Relaxed point defects in Th2Zr2N3 (C2/m)

Each is one defect in a periodic cell, named by the atoms that it adds and removes. Nearby atoms may have rearranged, and its site needn't be the most stable one. Unless it was free, the lattice is the bulk crystal's, which may come from another functional.

One N vacancy (N26Th18Zr18), relaxed in r2SCAN:
62
Lattice="0 -10.4994 0 -7.7536 5.2497 5.7091 -25.7077 0 5.6804" pbc="T T T"
Th -1.678 -8.744 0.868
Th -1.68 -5.25 0.869
Th -1.678 -1.755 0.868
N -3.464 -7.001 1.52
N -3.464 -3.499 1.52
N -3.47 0 1.525
Zr -4.869 -8.757 1.99
Zr -4.856 -5.25 1.999
Zr -4.869 -1.743 1.99
Zr -14.838 -7.132 3.685
Zr -8.872 -5.25 3.706
Zr -14.838 -3.367 3.685
Zr -8.875 -1.75 3.691
Zr -14.837 0 3.681
Zr -8.875 1.75 3.691
N -16.271 -8.787 4.157
N -10.264 -6.997 4.182
N -10.264 -3.502 4.182
N -16.271 -1.713 4.157
N -10.252 0 4.177
Th -18.08 -7.012 4.842
Th -12.08 -5.25 4.832
Th -18.08 -3.488 4.842
Th -12.068 -1.745 4.822
Th -18.048 0 4.813
Th -12.068 1.745 4.822
N -13.726 -7.006 5.69
N -19.72 -5.25 5.692
N -13.726 -3.494 5.69
N -19.721 -1.744 5.697
N -7.756 -1.746 5.699
N -25.705 0 5.691
N -13.73 0 5.706
N -19.721 1.744 5.697
N -7.756 1.746 5.699
Th -21.397 -6.989 6.57
Th -15.408 -5.25 6.568
Th -21.397 -3.51 6.57
Th -15.417 -1.749 6.559
Th -21.402 0 6.569
Th -15.417 1.749 6.559
N -23.201 -5.25 7.198
N -17.206 -3.484 7.23
N -23.181 -1.771 7.209
N -17.214 0 7.226
N -23.181 1.771 7.209
N -17.206 3.484 7.23
Zr -24.548 0 7.638
Zr -24.587 -6.996 7.689
Zr -18.575 -5.25 7.683
Zr -24.587 -3.503 7.689
Zr -18.596 -1.743 7.698
Zr -18.596 1.743 7.698
Zr -28.61 -3.491 9.399
Zr -28.598 0 9.39
Zr -28.61 3.491 9.399
N -29.988 -5.25 9.868
N -29.998 -1.74 9.867
N -29.998 1.74 9.867
Th -31.783 -3.499 10.527
Th -31.793 0 10.514
Th -31.783 3.499 10.527
